Relaxed structures: C2/c Li3TaO4(001) on I-4 ZnIn2Se4(100)

2 cells of Li3TaO4(001) on 1 of ZnIn2Se4(100), with [1-10] along [010]; the film is strained by −3.3% and −4.5% in the plane and +4.2% along its normal. The learned potential PET-MAD placed the film on the substrate, for up to three pairs of terminations. DFT then relaxed up to 6 Å on each side of the interface, with the rest of the substrate held and the rest of the film rigid, and the same atoms of each slab alone.

The interface (16 In, 60 Li, 80 O, 32 Se, 20 Ta and 8 Zn atoms), relaxed in r2SCAN+rVV10:
216
Lattice="5.7044 0 0 0 11.5475 0 0 0 60.48" pbc="T T F"
Se 1.536 7.035 7.21
Se 4.326 10.201 7.161
In 0.022 8.534 8.526
Zn 2.514 6.176 9.119
In 3.219 11.057 9.209
Se 1.354 4.264 10.085
Se 4.468 1.53 10.207
Se 4.177 7.357 10.358
Se 1.326 9.952 10.456
Zn 0.011 0.024 11.743
In 2.836 2.9 11.726
In 5.69 5.774 11.729
Se 4.202 10.03 12.956
Se 1.624 7.292 13.078
Se 1.229 1.518 13.23
Se 4.354 4.256 13.351
In 2.852 0 14.58
Zn 2.852 5.774 14.58
In 0 8.661 14.58
Se 1.35 4.256 15.809
Se 4.476 1.518 15.93
Se 4.081 7.292 16.082
Se 1.502 10.03 16.203
Zn 0 0 17.432
In 2.852 2.887 17.432
In 0 5.774 17.432
Se 4.202 10.03 18.661
Se 1.624 7.292 18.782
Se 1.229 1.518 18.934
Se 4.354 4.256 19.056
In 2.852 0 20.284
Zn 2.852 5.774 20.284
In 0 8.661 20.284
Se 1.35 4.256 21.513
Se 4.476 1.518 21.634
Se 4.081 7.292 21.786
Se 1.502 10.03 21.908
Zn 0 0 23.136
In 2.852 2.887 23.136
In 0 5.774 23.136
Se 4.202 10.03 24.365
Se 1.624 7.292 24.487
Se 1.227 1.508 24.635
Se 4.346 4.282 24.762
Zn 2.852 5.82 26.005
In 0.003 8.662 25.982
In 2.846 11.524 25.989
Se 1.477 4.216 27.249
Se 4.361 1.619 27.284
Se 4.093 7.334 27.541
Se 1.468 10.025 27.635
Zn 0.229 0.381 28.535
In 5.414 5.391 28.622
In 2.818 2.806 29.131
Se 1.466 1.091 30.374
Se 4.188 4.404 30.526
O 0.357 6.123 32.261
O 2.658 8.579 32.543
Li 4.229 7.337 32.673
Li 1.338 4.457 32.839
O 2.681 2.843 32.895
O 0.006 0.173 33.009
Li 1.312 10.224 32.958
Li 4.166 1.512 33.067
Li 4.32 10.155 33.131
O 5.639 2.968 33.239
Ta 1.32 7.436 33.164
O 5.643 8.704 33.215
Ta 1.229 1.636 33.257
Li 4.117 4.137 33.254
O 2.755 0.115 33.392
O 2.88 5.921 33.388
O 1.399 7.246 35.122
O 1.381 1.497 35.182
O 4.206 4.411 35.324
Ta 2.834 5.678 35.318
Li 5.604 8.823 35.297
O 4.163 10.158 35.303
Ta 2.796 11.414 35.337
Li 5.626 11.509 35.276
Li 2.762 2.947 35.442
Li 5.657 3.115 35.374
O 1.414 4.458 35.436
O 1.383 10.191 35.421
Li 2.738 8.713 35.532
O 4.178 1.43 35.553
O 4.208 7.22 35.593
Li 5.683 5.75 35.66
O 2.797 0.126 37.359
O 2.807 5.915 37.369
Li 1.362 1.578 37.549
Ta 4.214 1.666 37.535
O 5.605 2.913 37.502
Li 1.373 4.265 37.535
O 5.605 8.691 37.53
Li 1.323 10.058 37.523
O 2.818 2.918 37.575
Li 4.188 4.395 37.612
Li 1.365 7.367 37.605
Ta 4.201 7.46 37.56
O 2.805 8.709 37.578
Li 4.21 10.183 37.592
O 5.574 0.092 37.715
O 5.584 5.87 37.707
Li 2.796 0.045 39.612
O 4.239 1.43 39.551
O 1.338 4.424 39.647
Li 2.796 5.819 39.612
O 4.239 7.204 39.551
O 1.338 10.198 39.647
Ta 0.105 0.049 39.704
O 1.34 1.445 39.746
Li 2.621 2.929 39.697
Ta 0.105 5.823 39.704
O 1.34 7.218 39.746
Li 2.621 8.702 39.697
Li 0.021 2.937 39.767
Li 0.021 8.711 39.767
O 4.258 4.412 39.851
O 4.258 10.186 39.851
O 5.565 0.013 41.696
O 5.565 5.786 41.696
Li 4.095 1.489 41.777
O 2.776 2.982 41.802
Ta 4.013 4.377 41.843
Li 4.095 7.263 41.777
O 2.776 8.756 41.802
Ta 4.013 10.15 41.843
O 2.78 0.002 41.896
Li 1.495 1.498 41.85
Li 1.322 4.38 41.937
O 2.78 5.775 41.896
Li 1.495 7.272 41.85
Li 1.322 10.153 41.937
O 5.585 2.995 41.997
O 5.585 8.769 41.997
O 4.254 4.339 43.837
O 4.254 10.113 43.837
Li 5.624 0.035 43.903
O 1.317 1.522 43.946
Li 5.624 5.809 43.903
O 1.317 7.296 43.946
Li 2.775 0.204 43.978
O 4.217 1.522 44.027
Ta 5.619 2.747 43.994
Li 2.775 5.977 43.978
O 4.217 7.296 44.027
Ta 5.619 8.521 43.994
Li 2.765 2.843 44.055
O 1.315 4.317 44.141
Li 2.765 8.617 44.055
O 1.315 10.091 44.141
O 5.651 2.996 45.98
O 5.651 8.77 45.98
O 2.747 0.02 46.096
Li 4.191 1.337 46.144
Li 4.202 4.472 46.066
Ta 1.348 4.566 46.127
O 2.747 5.794 46.096
Li 4.191 7.11 46.144
Li 4.202 10.246 46.066
Ta 1.348 10.34 46.127
O 5.65 0.019 46.172
Li 1.343 1.505 46.221
O 5.65 5.793 46.172
Li 1.343 7.279 46.221
O 2.714 2.976 46.284
O 2.714 8.749 46.284
O 1.387 4.333 48.122
O 1.387 10.107 48.122
Li 2.885 0.066 48.233
O 4.204 1.533 48.232
Li 5.662 2.927 48.215
Li 2.885 5.839 48.233
O 4.204 7.306 48.232
Li 5.662 8.701 48.215
Li 5.523 0.058 48.305
Ta 2.96 2.935 48.275
O 4.187 4.345 48.318
Li 5.523 5.832 48.305
Ta 2.96 8.709 48.275
O 4.187 10.119 48.318
O 1.429 1.53 48.455
O 1.429 7.304 48.455
O 2.734 2.915 50.242
Li 1.252 4.435 50.176
O 2.734 8.689 50.242
Li 1.252 10.209 50.176
Li 4.203 1.463 50.298
Li 4.203 7.237 50.298
O 5.67 0.127 50.373
O 5.67 5.901 50.373
Ta 1.184 1.546 50.519
O 5.663 2.944 50.505
Li 4.354 4.364 50.483
Ta 1.184 7.32 50.519
O 5.663 8.718 50.505
Li 4.354 10.138 50.483
O 2.761 0.081 50.664
O 2.761 5.855 50.664
O 1.411 1.527 52.448
O 1.411 7.301 52.448
O 4.195 4.3 52.594
Ta 2.897 5.639 52.595
O 4.195 10.074 52.594
Ta 2.897 11.413 52.595
Li 0.104 3.248 52.689
Li 0.104 9.022 52.689
Li 5.668 0.133 53.092
Li 2.913 2.805 53.084
Li 5.668 5.907 53.092
Li 2.913 8.579 53.084
O 3.982 1.192 53.334
O 1.474 4.603 53.255
O 3.982 6.966 53.334
O 1.474 10.376 53.255

The strained slab of C2/c Li3TaO4(001) alone (60 Li, 80 O and 20 Ta atoms), relaxed in r2SCAN+rVV10:
160
Lattice="5.7044 0 0 0 11.5475 0 0 0 34.56" pbc="T T F"
O 2.499 2.708 6.846
O 2.499 8.482 6.846
O 0.132 0.2 6.928
O 0.132 5.974 6.928
Li 4.089 1.618 7.06
Li 1.428 4.419 7.064
Li 4.089 7.391 7.059
Li 1.428 10.193 7.064
Li 4.494 4.561 7.476
Li 4.494 10.335 7.476
Ta 1.175 1.62 7.584
O 5.555 2.932 7.585
Ta 1.175 7.394 7.583
O 5.555 8.706 7.585
O 2.809 0.115 7.731
O 2.809 5.889 7.731
O 1.386 1.489 9.515
O 1.386 7.263 9.515
Li 5.617 3.097 9.694
O 4.214 4.429 9.684
Ta 2.829 5.667 9.661
Li 5.617 8.871 9.694
O 4.214 10.203 9.684
Ta 2.829 11.441 9.661
O 1.42 4.439 9.815
O 1.42 10.213 9.815
O 4.19 1.451 9.944
Li 2.75 2.955 9.881
O 4.19 7.225 9.944
Li 2.75 8.728 9.881
Li 5.681 5.737 10.022
Li 5.681 11.511 10.022
O 2.805 0.145 11.725
O 2.805 5.918 11.725
Ta 4.198 1.684 11.913
O 2.809 2.939 11.946
O 5.602 2.921 11.885
Li 1.36 4.278 11.895
Ta 4.198 7.457 11.913
O 2.809 8.713 11.946
O 5.602 8.694 11.885
Li 1.36 10.052 11.895
Li 1.365 1.595 11.951
Li 4.187 4.412 11.973
Li 1.365 7.369 11.951
Li 4.187 10.185 11.973
O 5.584 0.1 12.068
O 5.584 5.873 12.068
O 4.239 1.434 13.911
O 4.239 7.207 13.911
Li 2.796 0.049 13.973
O 1.339 4.428 14.007
Li 2.796 5.822 13.973
O 1.339 10.201 14.007
Ta 0.105 0.053 14.065
O 1.341 1.448 14.107
Li 0.021 2.941 14.128
Li 2.621 2.932 14.057
Ta 0.105 5.827 14.065
O 1.341 7.222 14.107
Li 0.021 8.714 14.128
Li 2.621 8.706 14.057
O 4.258 4.416 14.211
O 4.258 10.19 14.211
O 5.565 0.016 16.057
Li 4.096 1.492 16.138
O 5.565 5.79 16.057
Li 4.096 7.266 16.138
Li 1.496 1.502 16.211
O 2.777 2.986 16.163
Ta 4.014 4.38 16.203
Li 1.496 7.276 16.211
O 2.777 8.76 16.163
Ta 4.014 10.154 16.203
O 2.78 0.005 16.257
Li 1.323 4.383 16.298
O 2.78 5.779 16.257
Li 1.323 10.157 16.298
O 5.585 2.999 16.357
O 5.585 8.773 16.357
O 4.254 4.343 18.197
O 4.254 10.116 18.197
Li 5.625 0.039 18.264
Li 2.776 0.207 18.338
O 1.318 1.525 18.306
Li 5.625 5.813 18.264
Li 2.776 5.981 18.338
O 1.318 7.299 18.306
O 4.217 1.526 18.387
Li 2.765 2.846 18.416
Ta 5.619 2.751 18.355
O 4.217 7.3 18.387
Ta 5.619 8.525 18.355
Li 2.765 8.62 18.416
O 1.316 4.321 18.502
O 1.316 10.094 18.502
O 5.651 3 20.341
O 5.651 8.774 20.341
Li 4.202 4.476 20.427
Li 4.202 10.249 20.427
O 2.748 0.024 20.457
O 5.651 0.022 20.533
Li 4.192 1.34 20.504
Ta 1.348 4.57 20.487
O 2.748 5.797 20.457
O 5.651 5.796 20.533
Li 4.192 7.114 20.504
Ta 1.348 10.344 20.487
Li 1.343 1.509 20.581
O 2.715 2.979 20.645
Li 1.343 7.282 20.581
O 2.715 8.753 20.645
O 1.388 4.337 22.482
O 1.388 10.111 22.482
Li 2.885 0.069 22.593
O 4.204 1.536 22.593
Ta 2.96 2.938 22.635
Li 5.663 2.931 22.575
Li 2.885 5.843 22.593
O 4.204 7.31 22.593
Ta 2.96 8.712 22.635
Li 5.663 8.704 22.575
Li 5.523 0.062 22.666
O 4.188 4.349 22.678
Li 5.523 5.835 22.666
O 4.188 10.123 22.678
O 1.429 1.534 22.816
O 1.429 7.307 22.816
Li 1.253 4.439 24.536
Li 1.253 10.213 24.536
O 2.735 2.919 24.603
O 2.735 8.693 24.603
O 5.671 0.131 24.734
Li 4.204 1.467 24.658
O 5.671 5.904 24.734
Li 4.204 7.24 24.658
Li 4.355 4.368 24.843
Li 4.355 10.142 24.843
Ta 1.184 1.55 24.879
O 5.663 2.948 24.865
Ta 1.184 7.324 24.879
O 5.663 8.722 24.865
O 2.762 0.085 25.025
O 2.762 5.859 25.025
O 1.411 1.531 26.808
O 1.411 7.304 26.808
Li 0.105 3.252 27.05
O 4.195 4.304 26.955
Ta 2.897 5.643 26.955
Li 0.105 9.026 27.05
O 4.195 10.077 26.955
Ta 2.897 11.416 26.955
Li 2.913 2.809 27.444
Li 2.913 8.582 27.444
Li 5.669 0.137 27.453
Li 5.669 5.911 27.453
O 1.475 4.606 27.616
O 1.475 10.38 27.616
O 3.983 1.196 27.695
O 3.983 6.97 27.695

The interface (16 In, 60 Li, 80 O, 32 Se, 20 Ta and 8 Zn atoms), relaxed in r2SCAN+rVV10:
216
Lattice="5.7044 0 0 0 11.5475 0 0 0 60.48" pbc="T T F"
Se 1.536 7.035 7.215
Se 4.326 10.201 7.167
In 0.022 8.534 8.531
Zn 2.514 6.176 9.125
In 3.219 11.057 9.215
Se 1.354 4.264 10.09
Se 4.468 1.53 10.212
Se 4.177 7.357 10.363
Se 1.326 9.952 10.461
Zn 0.011 0.024 11.748
In 2.836 2.9 11.731
In 5.69 5.774 11.735
Se 4.202 10.03 12.962
Se 1.624 7.292 13.083
Se 1.229 1.518 13.235
Se 4.354 4.256 13.357
In 2.852 0 14.585
Zn 2.852 5.774 14.585
In 0 8.661 14.585
Se 1.35 4.256 15.814
Se 4.476 1.518 15.935
Se 4.081 7.292 16.087
Se 1.502 10.03 16.209
Zn 0 0 17.437
In 2.852 2.887 17.437
In 0 5.774 17.437
Se 4.202 10.03 18.666
Se 1.624 7.292 18.788
Se 1.229 1.518 18.94
Se 4.354 4.256 19.061
In 2.852 0 20.29
Zn 2.852 5.774 20.29
In 0 8.661 20.29
Se 1.35 4.256 21.518
Se 4.476 1.518 21.64
Se 4.081 7.292 21.792
Se 1.502 10.03 21.913
Zn 0 0 23.142
In 2.852 2.887 23.142
In 0 5.774 23.142
Se 4.202 10.03 24.37
Se 1.624 7.292 24.492
Se 1.226 1.508 24.639
Se 4.347 4.281 24.767
Zn 2.851 5.819 26.008
In 0.002 8.66 25.986
In 2.843 11.523 25.992
Se 4.362 1.617 27.282
Se 1.482 4.212 27.252
Se 4.093 7.332 27.544
Se 1.467 10.023 27.638
Zn 0.228 0.379 28.535
In 5.411 5.385 28.617
In 2.823 2.798 29.134
Se 1.465 1.086 30.373
Se 4.198 4.394 30.528
O 0.312 6.129 32.288
O 2.692 8.512 32.523
Li 4.265 7.304 32.668
Li 1.347 4.459 32.811
O 2.718 2.803 32.879
Li 1.344 10.218 32.91
O 0.026 0.166 33.011
Li 4.197 1.495 33.089
Li 4.359 10.145 33.143
O 5.679 2.97 33.241
Ta 1.333 7.416 33.174
O 5.691 8.718 33.226
Ta 1.255 1.626 33.262
Li 4.124 4.119 33.26
O 2.739 0.048 33.397
O 2.817 5.833 33.389
O 1.434 7.247 35.134
O 1.421 1.495 35.187
Ta 2.999 0.012 35.34
Li 5.695 0.008 35.252
O 4.234 4.41 35.32
Ta 3.007 5.813 35.327
Li 5.55 8.716 35.308
O 4.223 10.164 35.297
O 4.218 1.434 35.41
Li 5.552 2.975 35.384
Li 2.911 2.914 35.459
O 4.235 7.215 35.497
O 1.419 4.48 35.589
Li 2.942 8.678 35.561
O 1.416 10.217 35.571
Li 5.704 5.901 35.671
O 2.754 0.025 37.364
O 2.761 5.799 37.386
Li 1.391 1.488 37.506
Li 4.252 1.613 37.507
O 0.01 2.978 37.505
Li 4.233 7.403 37.545
O 5.701 8.742 37.527
O 2.798 2.964 37.571
Ta 1.413 4.218 37.564
Li 4.254 4.302 37.621
Li 1.438 7.277 37.608
O 2.779 8.754 37.588
Ta 1.369 10.002 37.554
Li 4.238 10.084 37.648
O 5.684 0.003 37.725
O 5.698 5.788 37.718
Li 2.817 0.168 39.641
O 1.367 4.466 39.556
Li 2.817 5.942 39.641
O 1.367 10.24 39.556
Ta 5.67 0.262 39.702
O 1.368 1.489 39.748
O 4.271 1.49 39.672
Li 2.827 2.807 39.719
Ta 5.67 6.036 39.702
O 1.368 7.262 39.748
O 4.271 7.264 39.672
Li 2.827 8.58 39.719
Li 5.676 2.975 39.796
Li 5.676 8.748 39.796
O 4.304 4.445 39.86
O 4.304 10.219 39.86
O 5.634 0.015 41.7
O 5.634 5.789 41.7
Li 1.547 1.514 41.846
O 2.83 3.009 41.796
Li 1.372 4.404 41.762
Li 1.547 7.287 41.846
O 2.83 8.783 41.796
Li 1.372 10.178 41.762
O 2.828 0.03 41.896
Li 4.147 1.522 41.917
Ta 4.063 4.409 41.854
O 2.828 5.804 41.896
Li 4.147 7.296 41.917
Ta 4.063 10.182 41.854
O 5.615 2.997 42
O 5.615 8.771 42
O 4.308 4.372 43.846
O 4.308 10.145 43.846
Li 0.073 0.074 43.927
Li 0.073 5.848 43.927
Li 2.673 0.083 44
O 1.392 1.568 43.952
Ta 0.155 2.962 43.992
O 1.388 4.361 44.046
Li 2.673 5.857 44
O 1.392 7.341 43.952
Ta 0.155 8.736 43.992
O 1.388 10.134 44.046
O 4.288 1.581 44.146
Li 2.846 2.965 44.087
O 4.288 7.354 44.146
Li 2.846 8.739 44.087
O 5.619 2.924 45.986
O 5.619 8.698 45.986
O 2.851 0.107 46.095
Ta 4.254 1.333 46.144
Li 4.248 4.394 46.053
Li 1.393 4.563 46.127
O 2.851 5.881 46.095
Ta 4.254 7.106 46.144
Li 4.248 10.168 46.053
Li 1.393 10.336 46.127
O 5.656 0.107 46.176
Li 1.403 1.428 46.205
O 5.656 5.881 46.176
Li 1.403 7.202 46.205
O 2.853 2.902 46.291
O 2.853 8.676 46.291
O 4.231 1.583 48.125
O 4.231 7.357 48.125
Li 5.673 3.069 48.208
Li 5.673 8.843 48.208
Li 2.784 0.099 48.254
Ta 2.818 3.151 48.28
O 1.425 4.402 48.251
O 4.213 4.395 48.318
Li 5.681 5.741 48.309
Li 2.784 5.872 48.254
Ta 2.818 8.925 48.28
O 1.425 10.176 48.251
O 4.213 10.169 48.318
Li 5.681 11.515 48.309
O 1.467 1.574 48.46
O 1.467 7.348 48.46
Li 4.242 1.492 50.186
O 2.805 2.913 50.247
Li 4.242 7.266 50.186
O 2.805 8.687 50.247
Li 1.273 4.457 50.31
Li 1.273 10.231 50.31
O 0.008 0.154 50.37
O 0.008 5.928 50.37
Ta 1.225 1.573 50.517
O 5.679 2.948 50.512
Li 4.396 4.388 50.498
Ta 1.225 7.346 50.517
O 5.679 8.722 50.512
Li 4.396 10.162 50.498
O 2.81 0.114 50.667
O 2.81 5.888 50.667
O 1.463 1.57 52.448
O 1.463 7.344 52.448
Ta 3.029 0.006 52.597
O 4.321 4.429 52.606
Ta 3.029 5.78 52.597
O 4.321 10.203 52.606
Li 5.434 2.858 52.709
Li 5.434 8.632 52.709
Li 0.091 0.029 53.07
Li 2.804 2.985 53.098
Li 0.091 5.803 53.07
Li 2.804 8.758 53.098
O 4.126 1.399 53.241
O 4.126 7.173 53.241
O 1.683 4.721 53.337
O 1.683 10.495 53.337

The strained slab of C2/c Li3TaO4(001) alone (60 Li, 80 O and 20 Ta atoms), relaxed in r2SCAN+rVV10:
160
Lattice="5.7044 0 0 0 11.5475 0 0 0 34.56" pbc="T T F"
O 0.192 0.356 6.838
O 0.192 6.129 6.838
O 2.7 2.715 6.957
O 2.7 8.488 6.957
Li 4.207 1.405 7.051
Li 1.25 4.518 7.099
Li 4.207 7.178 7.052
Li 1.248 10.292 7.101
Li 4.076 4.087 7.483
Li 4.076 9.861 7.481
Ta 1.271 1.675 7.596
O 5.684 3.017 7.596
Ta 1.271 7.448 7.596
O 5.684 8.791 7.597
O 2.763 0.023 7.742
O 2.763 5.797 7.741
O 1.419 1.48 9.528
O 1.419 7.254 9.528
Ta 2.994 0.006 9.669
Li 5.541 2.975 9.709
O 4.212 4.379 9.685
Ta 2.994 5.779 9.669
Li 5.542 8.751 9.707
O 4.212 10.153 9.686
O 4.221 1.415 9.832
O 4.221 7.189 9.831
Li 2.942 2.88 9.935
Li 2.943 8.653 9.934
Li 5.686 0.098 9.994
O 1.403 4.462 9.956
Li 5.686 5.871 9.992
O 1.403 10.236 9.956
O 2.753 0.013 11.739
O 2.753 5.787 11.739
Li 1.429 1.489 11.943
Li 4.237 1.607 11.896
O 0.003 2.969 11.887
Ta 1.397 4.216 11.928
Li 1.428 7.263 11.941
Li 4.238 7.381 11.896
O 0.004 8.742 11.887
Ta 1.398 9.99 11.928
O 2.789 2.959 11.952
Li 4.242 4.3 11.999
O 2.79 8.733 11.952
Li 4.243 10.073 11.996
O 5.688 0.006 12.081
O 5.688 5.78 12.081
O 1.363 4.461 13.919
O 1.363 10.235 13.919
Li 2.813 0.163 14.005
O 4.267 1.485 14.035
Li 2.813 5.936 14.005
O 4.267 7.258 14.035
Ta 5.666 0.257 14.066
O 1.364 1.484 14.111
Li 2.823 2.801 14.083
Ta 5.666 6.031 14.066
O 1.364 7.257 14.111
Li 2.823 8.575 14.083
Li 5.672 2.97 14.16
O 4.3 4.44 14.223
Li 5.672 8.743 14.16
O 4.3 10.214 14.223
O 5.63 0.01 16.064
Li 1.369 4.399 16.125
O 5.63 5.784 16.064
Li 1.369 10.172 16.125
Li 1.544 1.509 16.21
O 2.826 3.004 16.16
Ta 4.059 4.403 16.218
Li 1.544 7.282 16.21
O 2.826 8.778 16.16
Ta 4.059 10.177 16.218
O 2.824 0.025 16.259
Li 4.143 1.517 16.28
O 2.824 5.798 16.259
Li 4.143 7.291 16.28
O 5.611 2.992 16.364
O 5.611 8.766 16.364
O 4.304 4.366 18.21
O 4.304 10.14 18.21
Li 0.069 0.069 18.291
O 1.388 1.562 18.316
Li 0.069 5.843 18.291
O 1.388 7.336 18.316
Li 2.669 0.078 18.364
Ta 0.151 2.957 18.356
O 1.385 4.355 18.41
Li 2.669 5.852 18.364
Ta 0.151 8.73 18.356
O 1.385 10.129 18.41
O 4.284 1.575 18.51
Li 2.842 2.96 18.451
O 4.284 7.349 18.51
Li 2.842 8.733 18.451
O 5.615 2.919 20.35
Li 4.244 4.389 20.417
O 5.615 8.693 20.35
Li 4.244 10.163 20.417
O 2.847 0.102 20.459
O 5.652 0.102 20.54
Ta 4.25 1.327 20.508
Li 1.389 4.558 20.491
O 2.847 5.876 20.459
O 5.652 5.876 20.54
Ta 4.25 7.101 20.508
Li 1.389 10.331 20.491
Li 1.399 1.423 20.568
Li 1.399 7.197 20.568
O 2.849 2.897 20.655
O 2.849 8.671 20.655
O 4.227 1.578 22.489
O 4.227 7.351 22.489
Li 2.78 0.093 22.618
Ta 2.815 3.146 22.644
Li 5.669 3.064 22.572
O 1.421 4.397 22.615
Li 2.78 5.867 22.618
Li 5.669 8.838 22.572
Ta 2.815 8.92 22.644
O 1.421 10.171 22.615
O 4.209 4.39 22.681
Li 5.677 5.736 22.673
O 4.209 10.164 22.681
Li 5.677 11.509 22.673
O 1.463 1.569 22.824
O 1.463 7.343 22.824
Li 4.238 1.487 24.55
O 2.801 2.908 24.611
Li 4.238 7.261 24.55
O 2.801 8.682 24.611
O 0.004 0.148 24.734
Li 1.269 4.452 24.674
O 0.004 5.922 24.734
Li 1.269 10.226 24.674
Ta 1.221 1.567 24.881
O 5.675 2.943 24.875
Li 4.392 4.383 24.862
Ta 1.221 7.341 24.881
O 5.675 8.717 24.875
Li 4.392 10.157 24.862
O 2.806 0.109 25.031
O 2.806 5.883 25.031
O 1.459 1.565 26.812
O 1.459 7.338 26.812
Ta 3.026 0.001 26.961
O 4.317 4.424 26.969
Ta 3.026 5.774 26.961
O 4.317 10.197 26.969
Li 5.43 2.853 27.073
Li 5.43 8.627 27.073
Li 0.087 0.024 27.434
Li 0.087 5.798 27.434
Li 2.8 2.979 27.462
Li 2.8 8.753 27.462
O 4.122 1.394 27.604
O 4.122 7.168 27.604
O 1.679 4.716 27.7
O 1.679 10.489 27.7
